Relaxed structures: I4/mmm NbGa3(101) on Cmcm CaPtO3(010)

4 cells of NbGa3(101) on 3 of CaPtO3(010), with [010] along [001]; the film is strained by −0.5% and −2.7% in the plane and +1.7% along its normal. The learned potential PET-MAD placed the film on the substrate, for up to three pairs of terminations. DFT then relaxed up to 6 Å on each side of the interface, with the rest of the substrate held and the rest of the film rigid, and the same atoms of each slab alone.

The interface (30 Ca, 48 Ga, 16 Nb, 90 O and 30 Pt atoms), relaxed in r2SCAN+rVV10:
214
Lattice="0 7.3569 0 -9.4261 0 0 0 0 53.76" pbc="T T F"
O -9.425 3.959 6.694
O -6.283 3.959 6.694
O -3.141 3.959 6.694
Pt -7.855 3.803 7.844
Pt -4.713 3.803 7.844
Pt -1.571 3.803 7.844
O -7.853 5.507 8.797
O -4.711 5.507 8.797
O -1.569 5.507 8.797
O -6.284 3.208 9.12
O -3.142 3.208 9.12
O 0 3.208 9.12
Ca -9.424 5.407 10.328
Ca -6.282 5.407 10.328
Ca -3.14 5.407 10.328
Ca -7.857 2.01 10.36
Ca -4.715 2.01 10.36
Ca -1.573 2.01 10.36
O -7.854 7.066 11.44
O -4.713 7.066 11.44
O -1.571 7.066 11.44
O -7.853 4.036 11.552
O -4.711 4.036 11.552
O -1.569 4.036 11.552
O -6.287 1.845 11.959
O -3.145 1.845 11.959
O -0.003 1.845 11.959
Pt -6.284 0.005 12.754
Pt -3.142 0.005 12.754
Pt 0 0.005 12.754
Pt -6.283 3.682 12.8
Pt -3.141 3.682 12.8
Pt 0.001 3.682 12.8
O -6.284 5.518 13.587
O -3.142 5.518 13.587
O 0 5.518 13.587
O -7.855 0.347 14.04
O -4.713 0.347 14.04
O -1.571 0.347 14.04
O -7.855 3.331 14.04
O -4.713 3.331 14.04
O -1.571 3.331 14.04
Ca -6.284 1.839 15.22
Ca -3.142 1.839 15.22
Ca 0 1.839 15.22
Ca -7.855 5.518 15.244
Ca -4.713 5.518 15.244
Ca -1.571 5.518 15.244
O -6.284 4.026 16.423
O -3.142 4.026 16.423
O 0 4.026 16.423
O -6.284 7.009 16.423
O -3.142 7.009 16.423
O 0 7.009 16.423
O -7.855 1.839 16.876
O -4.713 1.839 16.876
O -1.571 1.839 16.876
Pt -7.855 0 17.694
Pt -4.713 0 17.694
Pt -1.571 0 17.694
Pt -7.855 3.679 17.694
Pt -4.713 3.679 17.694
Pt -1.571 3.679 17.694
O -7.855 5.518 18.512
O -4.713 5.518 18.512
O -1.571 5.518 18.512
O -6.284 0.347 18.965
O -3.142 0.347 18.965
O 0 0.347 18.965
O -6.284 3.331 18.965
O -3.142 3.331 18.965
O 0 3.331 18.965
Ca -7.855 1.839 20.145
Ca -4.713 1.839 20.145
Ca -1.571 1.839 20.145
Ca -6.284 5.518 20.168
Ca -3.142 5.518 20.168
Ca 0 5.518 20.168
O -7.855 4.026 21.348
O -4.713 4.026 21.348
O -1.571 4.026 21.348
O -7.855 7.009 21.348
O -4.713 7.009 21.348
O -1.571 7.009 21.348
O -6.284 1.839 21.801
O -3.142 1.839 21.801
O 0 1.839 21.801
Pt -6.284 0 22.618
Pt -3.142 0 22.618
Pt 0 0 22.618
Pt -6.284 3.679 22.618
Pt -3.142 3.679 22.618
Pt 0 3.679 22.618
O -6.284 5.518 23.436
O -3.142 5.518 23.436
O 0 5.518 23.436
O -7.855 0.347 23.889
O -4.713 0.347 23.889
O -1.571 0.347 23.889
O -7.855 3.331 23.889
O -4.713 3.331 23.889
O -1.571 3.331 23.889
Ca -6.284 1.839 25.069
Ca -3.142 1.839 25.069
Ca 0 1.839 25.069
Ca -7.855 5.518 25.092
Ca -4.713 5.518 25.092
Ca -1.571 5.518 25.092
O -6.284 4.026 26.272
O -3.142 4.026 26.272
O 0 4.026 26.272
O -6.284 7.009 26.272
O -3.142 7.009 26.272
O 0 7.009 26.272
O -7.855 1.839 26.725
O -4.713 1.839 26.725
O -1.571 1.839 26.725
Pt -7.864 3.687 27.527
Pt -4.707 3.677 27.511
Pt -1.563 3.681 27.537
Pt -7.851 0.003 27.556
Pt -1.577 0.001 27.552
Pt -4.714 7.35 27.554
O -7.849 5.515 28.391
O -4.691 5.504 28.365
O -1.587 5.51 28.387
O -6.283 3.29 28.715
O -6.292 0.342 28.829
O -3.15 0.349 28.798
O -9.421 0.387 28.823
O -3.131 3.287 28.759
O -9.425 3.363 28.82
Ca -4.722 1.862 29.959
Ca -7.791 1.97 30.042
Ca -6.241 5.266 30.031
Ca -1.664 1.771 30.087
Ca -3.15 5.298 30.087
Ca -0.026 5.755 30.068
O -4.622 6.88 31.085
O -6.202 3.198 31.244
O -1.731 6.725 31.174
O -0.031 2.253 31.406
O -3.444 3.176 31.43
O -7.713 6.331 31.396
Pt -6.232 0.138 32.142
Pt -3.124 0.081 32.362
Ga -4.922 3.23 32.607
O -4.851 1.239 33.123
Ga -9.315 1.746 33.09
O -7.575 1.079 33.302
Pt -7.967 5.651 33.386
O -1.502 0.636 33.569
Ga -0.425 4.233 33.685
Ga -4.4 5.94 34.032
Nb -6.352 0.705 34.865
Nb -6.289 4.299 34.882
Nb -1.708 6.345 34.857
Nb -1.684 2.32 35.016
Ga -8.311 2.462 35.708
Ga -3.52 4.215 35.68
Ga -3.698 0.586 35.773
Ga -8.334 6.14 35.765
Ga -5.336 2.471 36.53
Ga -0.686 0.6 36.644
Ga -0.777 4.309 36.552
Ga -5.551 6.111 36.629
Ga -7.54 0.643 37.493
Ga -7.562 4.247 37.503
Ga -2.871 6.103 37.479
Ga -2.842 2.427 37.571
Nb -4.885 0.596 38.439
Nb -0.163 2.448 38.445
Nb -4.866 4.271 38.447
Nb -0.136 6.099 38.425
Ga -2.131 0.573 39.257
Ga -6.84 2.44 39.268
Ga -2.132 4.289 39.259
Ga -6.851 6.114 39.261
Ga -8.819 0.595 40.17
Ga -4.106 2.434 40.17
Ga -8.819 4.274 40.17
Ga -4.106 6.113 40.17
Ga -6.089 0.598 41.057
Ga -1.376 2.437 41.057
Ga -6.089 4.277 41.057
Ga -1.376 6.116 41.057
Nb -3.359 0.595 41.935
Nb -8.072 2.435 41.935
Nb -3.359 4.274 41.935
Nb -8.072 6.113 41.935
Ga -0.622 0.598 42.811
Ga -5.335 2.438 42.811
Ga -0.622 4.277 42.811
Ga -5.335 6.116 42.811
Ga -7.296 0.596 43.716
Ga -2.583 2.435 43.716
Ga -7.296 4.274 43.716
Ga -2.583 6.114 43.716
Ga -4.555 0.597 44.531
Ga -9.268 2.436 44.531
Ga -4.555 4.275 44.531
Ga -9.268 6.114 44.531
Nb -1.823 0.595 45.453
Nb -6.536 2.434 45.453
Nb -1.823 4.273 45.453
Nb -6.536 6.112 45.453
Ga -8.401 0.595 46.408
Ga -3.688 2.434 46.408
Ga -8.401 4.274 46.408
Ga -3.688 6.113 46.408
Ga -5.371 0.592 47.093
Ga -0.658 2.431 47.093
Ga -5.371 4.271 47.093
Ga -0.658 6.11 47.093

The strained slab of I4/mmm NbGa3(101) alone (48 Ga and 16 Nb atoms), relaxed in r2SCAN+rVV10:
64
Lattice="0 7.3569 0 -9.4261 0 0 0 0 26.88" pbc="T T F"
Ga -9.062 0.58 6.935
Ga -4.349 2.42 6.935
Ga -9.062 4.259 6.935
Ga -4.349 6.098 6.935
Nb -6.263 0.58 7.861
Nb -1.55 2.42 7.861
Nb -6.263 4.259 7.861
Nb -1.55 6.098 7.861
Ga -3.491 0.58 8.486
Ga -8.205 2.42 8.486
Ga -3.491 4.259 8.486
Ga -8.205 6.098 8.486
Ga -0.682 0.58 9.505
Ga -5.395 2.42 9.505
Ga -0.682 4.259 9.505
Ga -5.395 6.098 9.505
Ga -7.533 0.581 10.392
Ga -2.82 2.42 10.391
Ga -7.533 4.259 10.392
Ga -2.82 6.098 10.391
Nb -4.851 0.58 11.341
Nb -0.138 2.419 11.341
Nb -4.851 4.259 11.341
Nb -0.138 6.098 11.341
Ga -2.113 0.581 12.143
Ga -6.826 2.42 12.144
Ga -2.113 4.259 12.144
Ga -6.826 6.098 12.144
Ga -8.789 0.58 13.065
Ga -4.076 2.419 13.065
Ga -8.789 4.258 13.065
Ga -4.076 6.097 13.065
Ga -6.059 0.583 13.951
Ga -1.346 2.422 13.951
Ga -6.059 4.261 13.951
Ga -1.346 6.1 13.951
Nb -3.329 0.58 14.829
Nb -8.042 2.419 14.829
Nb -3.329 4.258 14.829
Nb -8.042 6.098 14.829
Ga -0.592 0.583 15.705
Ga -5.305 2.422 15.705
Ga -0.592 4.261 15.705
Ga -5.305 6.101 15.705
Ga -7.266 0.58 16.61
Ga -2.553 2.419 16.61
Ga -7.266 4.259 16.61
Ga -2.553 6.098 16.61
Ga -4.525 0.581 17.425
Ga -9.238 2.42 17.425
Ga -4.525 4.259 17.425
Ga -9.238 6.099 17.425
Nb -1.793 0.579 18.348
Nb -6.506 2.418 18.348
Nb -1.793 4.258 18.348
Nb -6.506 6.097 18.348
Ga -8.371 0.58 19.303
Ga -3.658 2.419 19.303
Ga -8.371 4.258 19.303
Ga -3.658 6.097 19.303
Ga -5.341 0.577 19.987
Ga -0.628 2.416 19.987
Ga -5.341 4.255 19.987
Ga -0.628 6.094 19.987

The interface (30 Ca, 48 Ga, 16 Nb, 90 O and 30 Pt atoms), relaxed in r2SCAN+rVV10:
214
Lattice="0 7.3569 0 -9.4261 0 0 0 0 53.76" pbc="T T F"
O -9.425 3.959 6.795
O -6.283 3.959 6.795
O -3.141 3.959 6.795
Pt -7.855 3.803 7.944
Pt -4.713 3.803 7.944
Pt -1.571 3.803 7.944
O -7.853 5.507 8.897
O -4.711 5.507 8.897
O -1.569 5.507 8.897
O -6.284 3.208 9.22
O -3.142 3.208 9.22
O 0 3.208 9.22
Ca -9.424 5.407 10.428
Ca -6.282 5.407 10.428
Ca -3.14 5.407 10.428
Ca -7.857 2.01 10.46
Ca -4.715 2.01 10.46
Ca -1.573 2.01 10.46
O -7.854 7.066 11.541
O -4.713 7.066 11.541
O -1.571 7.066 11.541
O -7.853 4.036 11.652
O -4.711 4.036 11.652
O -1.569 4.036 11.652
O -6.287 1.845 12.059
O -3.145 1.845 12.059
O -0.003 1.845 12.059
Pt -6.284 0.005 12.854
Pt -3.142 0.005 12.854
Pt 0 0.005 12.854
Pt -6.283 3.682 12.9
Pt -3.141 3.682 12.9
Pt 0.001 3.682 12.9
O -6.284 5.518 13.688
O -3.142 5.518 13.688
O 0 5.518 13.688
O -7.855 0.347 14.141
O -4.713 0.347 14.141
O -1.571 0.347 14.141
O -7.855 3.331 14.141
O -4.713 3.331 14.141
O -1.571 3.331 14.141
Ca -6.284 1.839 15.32
Ca -3.142 1.839 15.32
Ca 0 1.839 15.32
Ca -7.855 5.518 15.344
Ca -4.713 5.518 15.344
Ca -1.571 5.518 15.344
O -6.284 4.026 16.523
O -3.142 4.026 16.523
O 0 4.026 16.523
O -6.284 7.009 16.523
O -3.142 7.009 16.523
O 0 7.009 16.523
O -7.855 1.839 16.977
O -4.713 1.839 16.977
O -1.571 1.839 16.977
Pt -7.855 0 17.794
Pt -4.713 0 17.794
Pt -1.571 0 17.794
Pt -7.855 3.679 17.794
Pt -4.713 3.679 17.794
Pt -1.571 3.679 17.794
O -7.855 5.518 18.612
O -4.713 5.518 18.612
O -1.571 5.518 18.612
O -6.284 0.347 19.065
O -3.142 0.347 19.065
O 0 0.347 19.065
O -6.284 3.331 19.065
O -3.142 3.331 19.065
O 0 3.331 19.065
Ca -7.855 1.839 20.245
Ca -4.713 1.839 20.245
Ca -1.571 1.839 20.245
Ca -6.284 5.518 20.268
Ca -3.142 5.518 20.268
Ca 0 5.518 20.268
O -7.855 4.026 21.448
O -4.713 4.026 21.448
O -1.571 4.026 21.448
O -7.855 7.009 21.448
O -4.713 7.009 21.448
O -1.571 7.009 21.448
O -6.284 1.839 21.901
O -3.142 1.839 21.901
O 0 1.839 21.901
Pt -6.284 0 22.719
Pt -3.142 0 22.719
Pt 0 0 22.719
Pt -6.284 3.679 22.719
Pt -3.142 3.679 22.719
Pt 0 3.679 22.719
O -6.284 5.518 23.536
O -3.142 5.518 23.536
O 0 5.518 23.536
O -7.855 0.347 23.989
O -4.713 0.347 23.989
O -1.571 0.347 23.989
O -7.855 3.331 23.989
O -4.713 3.331 23.989
O -1.571 3.331 23.989
Ca -6.284 1.839 25.169
Ca -3.142 1.839 25.169
Ca 0 1.839 25.169
Ca -7.855 5.518 25.193
Ca -4.713 5.518 25.193
Ca -1.571 5.518 25.193
O -6.284 4.026 26.372
O -3.142 4.026 26.372
O 0 4.026 26.372
O -6.284 7.009 26.372
O -3.142 7.009 26.372
O 0 7.009 26.372
O -7.855 1.839 26.825
O -4.713 1.839 26.825
O -1.571 1.839 26.825
Pt -1.576 0.013 27.634
Pt -7.851 3.684 27.648
Pt -4.71 3.677 27.638
Pt -1.56 3.691 27.635
Pt -4.697 7.348 27.635
Pt -7.856 7.353 27.637
O -4.638 5.506 28.446
O -7.832 5.517 28.515
O -1.585 5.531 28.463
O -6.296 0.33 28.893
O -3.119 0.385 28.857
O -0.008 0.414 28.882
O -9.389 3.347 28.924
O -6.304 3.311 28.915
O -3.128 3.314 28.88
Ca -4.734 1.728 30.024
Ca -7.789 1.707 30.073
Ca -1.577 2.094 30.073
Ca -6.101 5.466 30.125
Ca -0.066 5.739 30.129
Ca -3.103 5.333 30.247
O -4.598 6.95 30.942
O -1.645 0.12 31.211
O -4.571 3.805 31.221
O -1.237 4.17 31.355
O -8.228 7.16 31.455
O -6.287 1.781 31.772
Pt -3.264 0.027 32.448
Pt -0.191 0.959 32.389
Pt -6.553 7.134 32.607
Ga -5.178 2.95 32.719
Ga -0.872 4.1 33.127
O -1.367 2.273 33.519
O -4.854 7.274 33.624
O -8.379 1.618 33.828
Ga -6.295 5.058 33.766
Ga -1.523 6.867 34.025
Ga -3.116 1.786 34.319
Ga -7.89 3.315 34.655
Ga -7.927 7.061 34.659
Ga -3.111 5.007 34.818
Nb -5.05 3.384 35.423
Nb -0.333 5.139 35.537
Nb -0.364 1.577 35.561
Nb -5.069 7.001 35.595
Ga -6.998 1.497 36.394
Ga -7.02 5.24 36.442
Ga -2.398 7.116 36.437
Ga -2.271 3.275 36.469
Ga -4.341 1.525 37.261
Ga -9.007 3.323 37.309
Ga -4.325 5.152 37.317
Ga -9.095 7.045 37.289
Ga -1.595 1.494 38.238
Ga -6.295 3.342 38.18
Ga -1.606 5.194 38.161
Ga -6.308 7.037 38.217
Nb -8.292 5.181 39.034
Nb -8.283 1.504 39.063
Nb -3.571 3.331 39.057
Nb -3.591 7.019 39.061
Ga -5.571 1.505 39.95
Ga -0.858 3.344 39.95
Ga -5.571 5.183 39.95
Ga -0.858 7.022 39.95
Ga -2.836 1.5 40.832
Ga -7.549 3.339 40.832
Ga -2.836 5.179 40.832
Ga -7.549 7.018 40.832
Ga -0.105 1.503 41.718
Ga -4.818 3.342 41.718
Ga -0.105 5.182 41.718
Ga -4.818 7.021 41.718
Nb -6.788 1.501 42.546
Nb -2.075 3.34 42.546
Nb -6.788 5.18 42.546
Nb -2.075 7.019 42.546
Ga -4.081 1.502 43.496
Ga -8.794 3.341 43.496
Ga -4.081 5.181 43.496
Ga -8.794 7.02 43.496
Ga -1.459 1.501 44.357
Ga -6.172 3.341 44.357
Ga -1.459 5.18 44.357
Ga -6.172 7.019 44.357
Ga -8.104 1.497 45.404
Ga -3.391 3.337 45.404
Ga -8.104 5.176 45.404
Ga -3.391 7.015 45.404
Nb -5.326 1.501 46.023
Nb -0.613 3.34 46.023
Nb -5.326 5.179 46.023
Nb -0.613 7.019 46.023
Ga -2.478 1.498 46.989
Ga -7.191 3.337 46.989
Ga -2.478 5.176 46.989
Ga -7.191 7.015 46.989

The strained slab of I4/mmm NbGa3(101) alone (48 Ga and 16 Nb atoms), relaxed in r2SCAN+rVV10:
64
Lattice="0 7.3569 0 -9.4261 0 0 0 0 26.88" pbc="T T F"
Ga -6.202 1.463 6.865
Ga -1.49 3.302 6.865
Ga -6.202 5.141 6.865
Ga -1.49 6.98 6.865
Ga -3.123 1.463 7.556
Ga -7.837 3.302 7.556
Ga -3.123 5.141 7.556
Ga -7.837 6.98 7.556
Nb -0.187 1.462 8.577
Nb -4.9 3.302 8.577
Nb -0.187 5.141 8.577
Nb -4.9 6.98 8.577
Ga -6.88 1.463 9.431
Ga -2.167 3.302 9.431
Ga -6.88 5.141 9.431
Ga -2.167 6.981 9.431
Ga -4.13 1.462 10.291
Ga -8.843 3.301 10.291
Ga -4.13 5.141 10.291
Ga -8.843 6.98 10.291
Ga -1.434 1.463 11.173
Ga -6.147 3.302 11.173
Ga -1.434 5.142 11.173
Ga -6.147 6.981 11.173
Nb -8.129 1.462 12.066
Nb -3.416 3.301 12.066
Nb -8.129 5.14 12.066
Nb -3.416 6.98 12.066
Ga -5.406 1.465 12.939
Ga -0.693 3.304 12.939
Ga -5.406 5.143 12.939
Ga -0.693 6.982 12.939
Ga -2.671 1.46 13.82
Ga -7.384 3.299 13.82
Ga -2.671 5.139 13.82
Ga -7.384 6.978 13.82
Ga -9.366 1.463 14.707
Ga -4.653 3.303 14.707
Ga -9.366 5.142 14.707
Ga -4.653 6.981 14.707
Nb -6.623 1.461 15.534
Nb -1.91 3.3 15.534
Nb -6.623 5.14 15.534
Nb -1.91 6.979 15.534
Ga -3.917 1.462 16.484
Ga -8.63 3.301 16.484
Ga -3.917 5.141 16.484
Ga -8.63 6.98 16.484
Ga -1.294 1.461 17.345
Ga -6.007 3.301 17.345
Ga -1.294 5.14 17.345
Ga -6.007 6.979 17.345
Ga -7.939 1.457 18.392
Ga -3.226 3.296 18.392
Ga -7.939 5.136 18.392
Ga -3.226 6.975 18.392
Nb -5.161 1.461 19.011
Nb -0.448 3.3 19.011
Nb -5.161 5.139 19.011
Nb -0.448 6.979 19.011
Ga -2.313 1.458 19.977
Ga -7.026 3.297 19.977
Ga -2.313 5.136 19.977
Ga -7.026 6.975 19.977
